Relaxed structures from a DFT study of a Si dangling bond (backed by two Si and one O) near the interface of SiO2 on Si(001)

They can include metastable forms and reference structures, such as a clean host or a free molecule. Learned potentials proposed many of the starting structures, and made any amorphous part.

A reaction's end (H7O86Si166, net moment 1 μB), relaxed in r2SCAN:
259
Lattice="12.1738 0 0 0 12.1738 0 -0.3008 0.1299 29.8115" pbc="T T T"
O 0.975 8.326 0.001
O 5.981 6.07 0.1
Si 9.366 11.246 0.116
O 3.82 1.387 0.212
Si 2.47 8.948 0.406
Si 2.27 0.923 0.542
O 10.425 10.086 0.48
Si 4.492 5.553 0.637
Si 11.736 7.676 0.63
Si 7.122 10.564 0.63
Si 5.299 1.922 0.696
Si 11.917 3.906 0.729
Si 7.469 6.617 0.669
Si 9.569 3.283 0.891
O 9.887 0.302 1.015
Si 2.331 10.98 1.681
Si 3.526 7.339 1.825
Si 6.121 0.079 1.923
Si 1.123 2.433 1.949
Si 7.211 8.587 1.932
Si 10.916 9.428 1.925
Si 8.422 4.965 2.032
Si 12.11 5.866 1.98
Si 4.829 3.736 2.068
Si 9.669 1.394 2.219
Si 4.181 11.559 3.146
Si 5.333 8.008 3.241
Si 0.522 10.416 3.164
Si 2.927 3.14 3.314
Si 1.771 6.639 3.258
Si 9.047 9.091 3.33
Si 7.811 0.688 3.433
Si 11.589 1.782 3.449
Si 6.651 4.284 3.408
Si 10.256 5.553 3.384
Si 1.131 8.547 4.542
Si 3.551 1.219 4.561
Si 5.999 6.177 4.641
Si 4.758 9.803 4.628
Si 10.882 3.678 4.692
Si 2.37 4.916 4.722
Si 8.448 10.96 4.668
Si -0.043 12.108 4.722
Si 7.21 2.481 4.787
Si 9.659 7.341 4.758
Si 1.785 0.608 6.017
Si 5.337 1.833 6.019
Si 0.526 4.304 6.046
Si 4.207 5.527 6.038
Si 11.528 7.97 6.018
Si 2.935 9.155 5.971
Si 6.601 10.367 6.011
Si 10.266 11.555 6.046
Si 9.07 3.071 6.077
Si 7.807 6.734 6.058
Si 9.672 1.227 7.397
Si 1.146 2.453 7.367
Si 4.779 3.674 7.38
Si 8.432 4.901 7.412
Si -0.069 6.134 7.39
Si 3.571 7.352 7.377
Si 7.211 8.557 7.407
Si 10.883 9.754 7.418
Si 2.361 10.964 7.38
Si 5.99 12.193 7.378
Si 7.825 0.636 8.734
Si 11.497 1.855 8.743
Si 2.959 3.076 8.738
Si 10.273 5.521 8.748
Si 1.756 6.725 8.746
Si 4.176 11.571 8.746
Si 6.603 4.268 8.755
Si 5.394 7.936 8.764
Si 9.046 9.142 8.772
Si 0.534 10.392 8.757
Si -0.074 0.051 10.117
Si 3.563 1.244 10.091
Si 7.234 2.456 10.114
Si 10.898 3.691 10.105
Si 2.374 4.897 10.11
Si 5.988 6.089 10.129
Si 9.639 7.303 10.136
Si 1.125 8.546 10.093
Si 4.791 9.762 10.113
Si 8.437 10.995 10.101
Si 5.392 1.843 11.447
Si 2.954 9.132 11.438
Si 1.748 0.659 11.481
Si 9.063 3.1 11.466
Si 0.567 4.276 11.47
Si 4.171 5.491 11.518
Si 7.816 6.672 11.506
Si 11.48 7.925 11.46
Si 6.612 10.392 11.463
Si 10.26 11.624 11.457
Si 9.681 1.295 12.822
Si -0.035 6.099 12.812
Si 7.187 8.541 12.786
Si 10.833 9.766 12.772
Si 2.34 10.956 12.761
Si 5.997 12.221 12.829
Si 1.186 2.483 12.89
Si 4.807 3.635 12.852
Si 8.445 4.86 12.921
Si 3.533 7.343 12.852
Si 8.988 9.191 14.119
Si 0.511 10.318 14.083
Si 4.14 11.551 14.131
Si 7.829 0.749 14.161
Si 11.496 1.903 14.211
Si 10.355 5.505 14.191
Si 5.373 7.972 14.166
Si 3.047 3.012 14.287
Si 6.578 4.222 14.285
Si 1.738 6.692 14.251
Si 9.717 7.397 15.438
Si 8.356 11.061 15.431
Si -0.08 12.155 15.407
Si 5.975 6.161 15.498
Si 4.768 9.777 15.547
Si 3.588 1.102 15.626
Si 10.925 3.706 15.645
Si 2.502 4.889 15.608
Si 1.054 8.541 15.559
Si 7.15 2.388 15.755
Si 7.941 6.59 16.661
Si 10.287 11.443 16.679
Si 1.78 0.106 16.812
Si 2.828 9.353 16.823
Si 6.428 10.923 16.774
Si 8.891 3.552 16.894
Si 0.683 4.321 16.938
Si 11.252 8.455 16.884
Si 5.529 1.046 16.998
Si 4.302 5.572 17.025
O 8.294 5.064 17.139
O 10.733 9.961 17.227
O 2.324 10.822 17.329
O 0.386 5.779 17.605
H 4.786 4.347 17.732
O 7.843 7.619 17.925
O 1.274 0.771 18.21
O 1.055 3.358 18.208
O 3.064 8.425 18.169
O 6.877 10.154 18.17
O 9.233 3.109 18.438
O 11.343 7.851 18.4
H 8.205 0.845 18.648
H 8.044 0.125 18.736
Si 4.138 7.301 18.663
Si 11.705 6.35 18.849
Si 7.023 8.676 18.823
O 10.361 5.481 19.009
O 5.531 8.076 18.977
Si 1.594 2.097 19.06
Si 4.619 1.345 19.21
O 3.207 2.19 19.26
Si 9.667 4.154 19.61
O 4.34 12.02 19.813
O 3.704 6.72 20.141
O 5.648 2.126 20.193
O 0.423 6.335 20.177
O 7.829 8.831 20.212
O 0.791 1.979 20.462
O 10.766 3.419 20.501
O 8.391 4.63 20.452
H 2.137 11.014 20.584
O 6.065 5.742 20.794
O 8.026 1.533 21.147
H 2.407 7.974 21.102
O 8.682 11.175 21.126
Si 3.466 11.394 21.055
O 10.592 0.875 21.157
Si 11.54 2.201 21.194
Si 4.694 6.362 21.396
Si 6.551 2.051 21.534
Si 7.255 4.94 21.534
Si 8.116 9.715 21.537
Si 9.109 0.454 21.673
Si 0.541 6.942 21.666
O 4.207 10.101 21.685
O 1.72 8.037 21.774
O 6.686 3.547 22.137
O 11.32 7.65 22.054
O 3.348 0.353 22.209
O 5.05 7.703 22.212
O 3.999 5.24 22.324
O 6.721 9.817 22.335
O 9.211 9.062 22.509
O 5.862 1.083 22.646
O 0.779 5.673 22.641
Si 5.23 9.261 22.599
O 11.78 2.662 22.726
O 7.771 5.857 22.766
Si 4.335 1.138 23.215
O 3.89 2.684 23.175
O 9.967 4.586 23.198
Si 10.395 8.248 23.22
O 9.031 0.5 23.29
Si 3.873 4.232 23.585
Si 10.994 3.521 23.852
Si 8.952 5.664 23.858
O 9.731 7.054 24.102
Si 1.073 5.309 24.179
O 11.295 9.155 24.223
O 4.975 9.434 24.198
O 2.453 4.502 24.296
O 11.31 0.249 24.462
Si 9.855 0.934 24.6
O 4.252 0.452 24.687
O 10.085 2.527 24.741
O -0.1 4.332 24.742
O 5.042 4.511 24.678
O 1.141 6.673 25.026
O 1.705 11.992 24.969
O 4.806 7.052 25.128
O 8.386 5.117 25.261
Si 5.434 8.506 25.451
O 7.062 8.493 25.597
Si 0.228 12.162 25.609
Si 11.182 9.383 25.833
Si 3.095 12.277 25.766
O 9.082 0.451 25.911
Si 4.945 5.619 25.856
O 9.588 9.429 26.09
O -0.243 10.756 26.302
Si 1.12 7.38 26.477
O 2.263 8.527 26.501
O 0.32 1.323 26.566
O 11.866 8.14 26.636
Si 8.073 9.265 26.612
O 2.917 1.397 26.735
Si 7.75 5.074 26.739
O 6.279 5.743 26.748
O 3.321 11.007 26.735
O 3.675 5.255 26.766
O 7.457 10.753 26.807
O 4.823 8.969 26.882
O 7.462 3.551 27.179
Si 8.28 12.093 27.185
Si 3.329 9.479 27.257
Si 1.563 1.931 27.458
O 1.752 3.552 27.615
O 1.383 6.211 27.588
O 7.269 1.032 27.756
Si 2.476 5.01 27.811
O 8.734 5.875 27.754
O 8.172 8.471 28.015
Si 7.287 2.514 28.399
O 9.323 11.722 28.363
Si 8.741 7.152 28.785
O 3.026 9.38 28.846
O 1.275 1.212 28.884
H -0.157 4.274 29.132
O 5.895 2.613 29.238
H 6.037 10.478 29.196
O 8.565 2.791 29.344
O 3.16 5.158 29.274
O 10.271 7.422 29.318

A reaction's end (H7O86Si166, net moment 1 μB), relaxed in r2SCAN:
259
Lattice="12.1738 0 0 0 12.1738 0 -0.3008 0.1299 29.8115" pbc="T T T"
O 0.974 8.329 -0.001
O 5.98 6.071 0.102
Si 9.366 11.251 0.107
O 3.816 1.389 0.211
Si 2.469 8.951 0.402
Si 2.265 0.925 0.537
O 10.424 10.09 0.475
Si 4.491 5.553 0.639
Si 11.736 7.679 0.631
Si 7.121 10.567 0.626
Si 5.294 1.922 0.699
Si 11.914 3.91 0.728
Si 7.466 6.621 0.674
Si 9.566 3.285 0.889
O 9.885 0.306 1.008
Si 2.328 10.983 1.678
Si 3.525 7.341 1.823
Si 6.119 0.08 1.922
Si 1.121 2.436 1.946
Si 7.208 8.592 1.932
Si 10.913 9.434 1.92
Si 8.419 4.966 2.033
Si 12.108 5.869 1.98
Si 4.827 3.737 2.07
Si 9.667 1.396 2.215
Si 4.178 11.561 3.144
Si 5.33 8.011 3.24
Si 0.52 10.419 3.161
Si 2.924 3.142 3.314
Si 1.77 6.642 3.258
Si 9.045 9.095 3.328
Si 7.81 0.69 3.431
Si 11.587 1.784 3.446
Si 6.649 4.285 3.409
Si 10.254 5.556 3.384
Si 1.128 8.55 4.54
Si 3.55 1.221 4.56
Si 5.997 6.18 4.641
Si 4.755 9.805 4.628
Si 10.881 3.679 4.691
Si 2.369 4.919 4.721
Si 8.446 10.963 4.667
Si -0.044 12.111 4.72
Si 7.21 2.482 4.786
Si 9.656 7.344 4.757
Si 1.784 0.61 6.016
Si 5.336 1.835 6.018
Si 0.524 4.307 6.045
Si 4.205 5.53 6.038
Si 11.525 7.972 6.017
Si 2.932 9.158 5.971
Si 6.598 10.37 6.009
Si 10.265 11.558 6.044
Si 9.069 3.073 6.076
Si 7.805 6.737 6.058
Si 9.672 1.229 7.396
Si 1.145 2.455 7.367
Si 4.779 3.676 7.379
Si 8.433 4.904 7.41
Si -0.072 6.136 7.389
Si 3.568 7.356 7.377
Si 7.208 8.562 7.407
Si 10.881 9.758 7.416
Si 2.36 10.967 7.381
Si 5.987 12.195 7.378
Si 7.825 0.636 8.732
Si 11.496 1.856 8.742
Si 2.959 3.077 8.737
Si 10.272 5.522 8.748
Si 1.753 6.728 8.745
Si 4.174 11.574 8.749
Si 6.604 4.27 8.754
Si 5.391 7.941 8.764
Si 9.045 9.147 8.771
Si 0.531 10.397 8.756
Si -0.076 0.054 10.119
Si 3.561 1.246 10.094
Si 7.233 2.455 10.111
Si 10.895 3.69 10.105
Si 2.371 4.899 10.106
Si 5.989 6.093 10.124
Si 9.639 7.307 10.133
Si 1.123 8.552 10.09
Si 4.79 9.768 10.118
Si 8.437 10.999 10.104
Si 5.393 1.844 11.447
Si 2.949 9.139 11.439
Si 1.744 0.661 11.486
Si 9.061 3.095 11.466
Si 0.567 4.273 11.467
Si 4.17 5.494 11.508
Si 7.815 6.679 11.501
Si 11.48 7.931 11.458
Si 6.614 10.399 11.468
Si 10.259 11.628 11.463
Si 9.678 1.296 12.835
Si 4.8 3.64 12.842
Si -0.031 6.1 12.8
Si 3.538 7.346 12.843
Si 7.193 8.547 12.789
Si 10.834 9.77 12.776
Si 2.336 10.96 12.77
Si 5.998 12.227 12.837
Si 1.178 2.483 12.897
Si 8.438 4.861 12.906
Si 8.993 9.195 14.128
Si 0.509 10.318 14.096
Si 4.14 11.554 14.136
Si 7.828 0.754 14.183
Si 11.491 1.904 14.232
Si 10.352 5.503 14.164
Si 1.749 6.679 14.235
Si 5.372 7.986 14.162
Si 3.049 3.005 14.284
Si 6.566 4.239 14.27
Si 9.725 7.378 15.421
Si -0.091 12.147 15.433
Si 5.97 6.176 15.488
Si 1.077 8.521 15.544
Si 8.358 11.058 15.455
Si 3.587 1.101 15.634
Si 10.903 3.733 15.643
Si 2.506 4.88 15.601
Si 4.778 9.787 15.554
Si 7.136 2.426 15.75
H 9.632 1.537 16.568
Si 7.935 6.622 16.647
Si 10.302 11.358 16.708
Si 1.782 0.091 16.825
Si 2.841 9.339 16.821
Si 6.428 10.942 16.798
Si 8.861 3.599 16.913
Si 0.68 4.309 16.923
Si 11.291 8.38 16.867
Si 5.535 1.067 17.004
Si 4.307 5.566 17.019
H 9.761 1.094 17.189
O 8.268 5.109 17.17
O 10.755 9.876 17.197
O 2.324 10.803 17.326
O 0.429 5.758 17.623
H 4.81 4.341 17.711
O 7.85 7.691 17.878
O 1.283 0.735 18.237
O 1.023 3.314 18.173
O 3.075 8.413 18.168
O 6.844 10.19 18.211
O 11.394 7.827 18.4
O 9.185 3.157 18.462
Si 4.145 7.287 18.663
Si 7.019 8.697 18.822
Si 11.742 6.33 18.862
O 10.385 5.484 19.007
O 5.543 8.057 18.974
Si 1.584 2.084 19.056
Si 4.607 1.365 19.208
O 3.194 2.207 19.249
Si 9.664 4.181 19.626
O 4.331 12.037 19.804
O 3.71 6.71 20.142
O 5.62 2.156 20.199
O 0.45 6.314 20.195
O 7.832 8.818 20.209
O 0.785 1.988 20.462
O 10.759 3.425 20.506
O 8.417 4.691 20.486
H 2.144 11.004 20.582
O 6.059 5.722 20.82
Si 3.47 11.399 21.049
O 10.588 0.878 21.136
O 8.001 1.481 21.072
H 2.412 7.97 21.111
O 8.712 11.152 21.12
Si 11.533 2.205 21.193
Si 4.692 6.359 21.406
Si 6.553 2.039 21.516
Si 8.128 9.701 21.534
Si 9.106 0.447 21.645
Si 7.262 4.941 21.559
Si 0.556 6.924 21.683
O 4.226 10.115 21.678
O 1.738 8.018 21.797
O 6.734 3.522 22.138
O 11.334 7.633 22.065
O 3.344 0.36 22.201
O 5.051 7.709 22.206
O 3.986 5.251 22.343
O 6.735 9.814 22.334
O 9.217 9.038 22.504
O 5.863 1.075 22.632
Si 5.24 9.266 22.594
O 11.767 2.654 22.73
O 0.786 5.652 22.655
O 7.753 5.854 22.805
Si 4.338 1.138 23.206
O 3.904 2.688 23.171
O 9.963 4.585 23.207
Si 10.403 8.236 23.224
O 9.02 0.533 23.261
Si 3.871 4.231 23.596
Si 10.987 3.515 23.858
Si 8.952 5.661 23.876
O 9.739 7.049 24.113
Si 1.073 5.291 24.195
O 11.297 9.152 24.224
O 4.98 9.437 24.193
O 2.451 4.482 24.315
O 11.291 0.243 24.459
Si 9.838 0.935 24.587
O 4.247 0.451 24.677
O 10.076 2.524 24.748
O 5.043 4.511 24.686
O -0.104 4.318 24.752
O 1.138 6.659 25.036
O 1.694 11.999 24.956
O 4.807 7.054 25.127
O 8.401 5.113 25.283
Si 5.435 8.508 25.447
O 7.062 8.492 25.595
Si 0.218 12.165 25.602
Si 11.182 9.383 25.834
Si 3.085 12.277 25.754
O 9.053 0.44 25.887
Si 4.946 5.624 25.861
O 9.588 9.431 26.09
O -0.244 10.758 26.298
Si 1.118 7.377 26.482
O 2.263 8.521 26.498
O 0.313 1.325 26.559
O 11.865 8.14 26.638
Si 8.073 9.262 26.612
O 2.911 1.397 26.724
O 3.308 11.006 26.721
Si 7.748 5.072 26.752
O 3.675 5.264 26.771
O 6.282 5.749 26.751
O 7.45 10.746 26.814
O 4.821 8.975 26.876
O 7.449 3.549 27.183
Si 8.272 12.091 27.179
Si 3.325 9.48 27.25
Si 1.559 1.932 27.451
O 1.752 3.552 27.61
O 1.382 6.211 27.597
O 7.264 1.03 27.755
Si 2.476 5.01 27.813
O 8.731 5.864 27.774
O 8.172 8.464 28.013
Si 7.282 2.511 28.401
O 9.323 11.728 28.353
Si 8.74 7.151 28.793
O 3.022 9.385 28.84
O 1.273 1.213 28.878
H -0.159 4.279 29.13
O 5.891 2.61 29.241
H 6.032 10.48 29.195
O 8.561 2.791 29.344
O 3.16 5.153 29.278
O 10.271 7.424 29.32

A reaction's end (H7O86Si166, net moment 1 μB), relaxed in r2SCAN:
259
Lattice="12.1738 0 0 0 12.1738 0 -0.3008 0.1299 29.8115" pbc="T T T"
O 0.973 8.328 -0.001
O 5.979 6.071 0.1
Si 9.365 11.251 0.107
O 3.817 1.389 0.21
Si 2.469 8.951 0.402
Si 2.266 0.925 0.538
O 10.424 10.09 0.475
Si 4.49 5.553 0.636
Si 11.734 7.678 0.629
Si 7.121 10.567 0.626
Si 5.295 1.923 0.696
Si 11.914 3.91 0.729
Si 7.467 6.618 0.67
Si 9.566 3.285 0.89
O 9.884 0.306 1.009
Si 2.329 10.983 1.679
Si 3.524 7.341 1.823
Si 6.119 0.08 1.922
Si 1.121 2.435 1.947
Si 7.209 8.59 1.93
Si 10.913 9.433 1.92
Si 8.419 4.966 2.033
Si 12.107 5.869 1.981
Si 4.827 3.737 2.069
Si 9.667 1.396 2.216
Si 4.179 11.561 3.145
Si 5.331 8.01 3.24
Si 0.52 10.418 3.162
Si 2.924 3.142 3.314
Si 1.77 6.642 3.258
Si 9.045 9.094 3.329
Si 7.81 0.69 3.432
Si 11.586 1.784 3.447
Si 6.648 4.285 3.409
Si 10.253 5.556 3.385
Si 1.128 8.55 4.542
Si 3.549 1.221 4.562
Si 5.997 6.18 4.642
Si 4.756 9.805 4.628
Si 10.88 3.68 4.692
Si 2.368 4.918 4.722
Si 8.446 10.963 4.668
Si -0.045 12.111 4.721
Si 7.208 2.483 4.787
Si 9.656 7.344 4.759
Si 1.783 0.61 6.018
Si 5.335 1.836 6.021
Si 0.524 4.307 6.047
Si 4.205 5.53 6.039
Si 11.525 7.973 6.019
Si 2.933 9.158 5.972
Si 6.598 10.37 6.011
Si 10.264 11.558 6.046
Si 9.068 3.074 6.079
Si 7.804 6.737 6.059
Si 9.671 1.23 7.399
Si 1.145 2.456 7.369
Si 4.778 3.678 7.382
Si 8.431 4.905 7.414
Si -0.071 6.137 7.392
Si 3.569 7.355 7.379
Si 7.207 8.561 7.41
Si 10.881 9.757 7.419
Si 2.359 10.967 7.381
Si 5.987 12.196 7.379
Si 7.824 0.639 8.735
Si 11.496 1.858 8.745
Si 2.958 3.08 8.741
Si 1.754 6.728 8.749
Si 4.173 11.574 8.749
Si 6.601 4.274 8.759
Si 10.271 5.524 8.75
Si 5.389 7.94 8.769
Si 9.044 9.146 8.773
Si 0.532 10.395 8.759
Si -0.075 0.054 10.119
Si 3.562 1.247 10.094
Si 7.233 2.46 10.116
Si 10.897 3.694 10.108
Si 2.372 4.9 10.114
Si 5.987 6.095 10.134
Si 9.637 7.306 10.138
Si 1.123 8.55 10.095
Si 4.785 9.767 10.119
Si 8.435 10.998 10.103
Si 5.391 1.847 11.449
Si 2.948 9.139 11.447
Si 1.746 0.662 11.485
Si 9.062 3.104 11.469
Si 0.567 4.278 11.475
Si 4.169 5.496 11.523
Si 7.814 6.68 11.511
Si 11.478 7.927 11.461
Si 6.61 10.397 11.466
Si 10.258 11.627 11.459
Si 9.679 1.299 12.826
Si -0.034 6.103 12.815
Si 7.187 8.55 12.793
Si 10.831 9.768 12.773
Si 2.332 10.962 12.774
Si 5.994 12.224 12.833
Si 1.186 2.485 12.896
Si 4.806 3.639 12.854
Si 8.445 4.865 12.922
Si 3.531 7.348 12.859
Si 8.989 9.198 14.126
Si 0.499 10.326 14.096
Si 4.139 11.553 14.139
Si 7.828 0.749 14.166
Si 11.495 1.904 14.217
Si 10.355 5.512 14.192
Si 5.372 7.98 14.173
Si 3.05 3.012 14.292
Si 6.578 4.226 14.285
Si 1.736 6.697 14.257
Si 9.719 7.402 15.444
Si 8.368 11.067 15.444
Si -0.101 12.155 15.426
Si 5.976 6.165 15.499
Si 3.589 1.102 15.636
Si 10.924 3.713 15.644
Si 2.505 4.891 15.609
Si 1.05 8.547 15.567
Si 4.773 9.783 15.56
Si 7.151 2.393 15.755
Si 7.943 6.591 16.662
Si 10.278 11.441 16.731
Si 1.773 0.106 16.817
Si 2.828 9.355 16.83
Si 6.441 10.928 16.788
Si 8.891 3.554 16.897
Si 0.683 4.324 16.935
Si 11.249 8.464 16.896
Si 5.539 1.05 17.006
Si 4.305 5.574 17.027
O 8.292 5.065 17.143
O 10.73 9.959 17.266
O 2.321 10.824 17.335
O 0.403 5.785 17.602
H 4.796 4.35 17.731
H 10.035 0.154 17.9
O 7.845 7.624 17.922
O 1.259 0.769 18.214
O 1.04 3.356 18.205
O 3.064 8.426 18.175
O 6.889 10.162 18.185
O 9.236 3.103 18.436
O 11.347 7.846 18.407
Si 4.141 7.303 18.665
Si 11.715 6.346 18.847
Si 7.028 8.678 18.826
O 10.375 5.469 18.992
O 5.534 8.08 18.974
Si 1.584 2.098 19.057
Si 4.61 1.351 19.208
O 3.197 2.193 19.244
Si 9.673 4.152 19.604
O 4.334 12.024 19.806
O 3.711 6.719 20.143
O 5.622 2.145 20.198
O 0.427 6.326 20.178
O 7.833 8.814 20.217
H 11.837 10.289 20.179
O 8.401 4.643 20.442
O 0.792 1.984 20.465
O 10.766 3.423 20.507
H 2.136 11.009 20.584
O 6.065 5.722 20.799
O 10.592 0.877 21.139
O 8.004 1.48 21.073
H 2.406 7.972 21.101
O 8.715 11.152 21.121
Si 3.466 11.393 21.051
Si 11.54 2.202 21.194
Si 4.702 6.359 21.398
Si 6.554 2.035 21.515
Si 7.267 4.93 21.531
Si 8.125 9.704 21.537
Si 9.11 0.447 21.646
Si 0.542 6.935 21.667
O 4.212 10.102 21.679
O 1.72 8.034 21.774
O 6.729 3.522 22.13
O 11.32 7.639 22.056
O 3.349 0.355 22.203
O 5.067 7.704 22.204
O 4 5.246 22.332
O 6.727 9.828 22.327
O 9.204 9.042 22.518
O 5.867 1.074 22.635
O 0.783 5.666 22.642
Si 5.238 9.264 22.592
O 11.776 2.651 22.73
O 7.774 5.849 22.766
Si 4.341 1.136 23.207
O 3.904 2.686 23.168
O 9.966 4.576 23.201
Si 10.396 8.237 23.223
O 9.022 0.537 23.262
Si 3.875 4.231 23.587
Si 10.994 3.514 23.857
Si 8.952 5.655 23.86
O 9.738 7.042 24.108
Si 1.075 5.302 24.18
O 11.295 9.148 24.223
O 4.979 9.433 24.191
O 2.453 4.492 24.296
O 11.293 0.239 24.458
Si 9.842 0.935 24.588
O 4.249 0.451 24.679
O -0.098 4.326 24.743
O 5.043 4.51 24.681
O 10.088 2.524 24.752
O 1.142 6.666 25.028
O 1.697 11.996 24.957
O 4.804 7.052 25.127
O 8.383 5.112 25.263
Si 5.434 8.506 25.446
O 7.061 8.491 25.596
Si 0.22 12.161 25.601
Si 11.181 9.38 25.832
Si 3.087 12.277 25.755
O 9.057 0.442 25.888
Si 4.944 5.621 25.857
O 9.587 9.429 26.089
O -0.244 10.753 26.297
Si 1.118 7.376 26.477
O 2.261 8.522 26.499
O 0.314 1.321 26.56
O 11.864 8.136 26.636
Si 8.072 9.262 26.611
O 2.911 1.396 26.725
Si 7.746 5.073 26.74
O 3.311 11.005 26.723
O 3.673 5.257 26.765
O 6.278 5.746 26.75
O 7.451 10.748 26.811
O 4.82 8.973 26.875
O 7.455 3.55 27.179
Si 8.274 12.092 27.178
Si 3.325 9.479 27.251
Si 1.558 1.929 27.451
O 1.75 3.55 27.611
O 1.381 6.209 27.59
O 7.266 1.032 27.753
Si 2.474 5.008 27.81
O 8.732 5.871 27.755
O 8.17 8.468 28.014
Si 7.283 2.514 28.398
O 9.323 11.727 28.354
Si 8.74 7.15 28.786
O 3.022 9.384 28.841
O 1.273 1.211 28.879
H -0.16 4.28 29.131
O 5.892 2.612 29.239
H 6.032 10.481 29.195
O 8.561 2.794 29.343
O 3.159 5.155 29.274
O 10.27 7.422 29.317
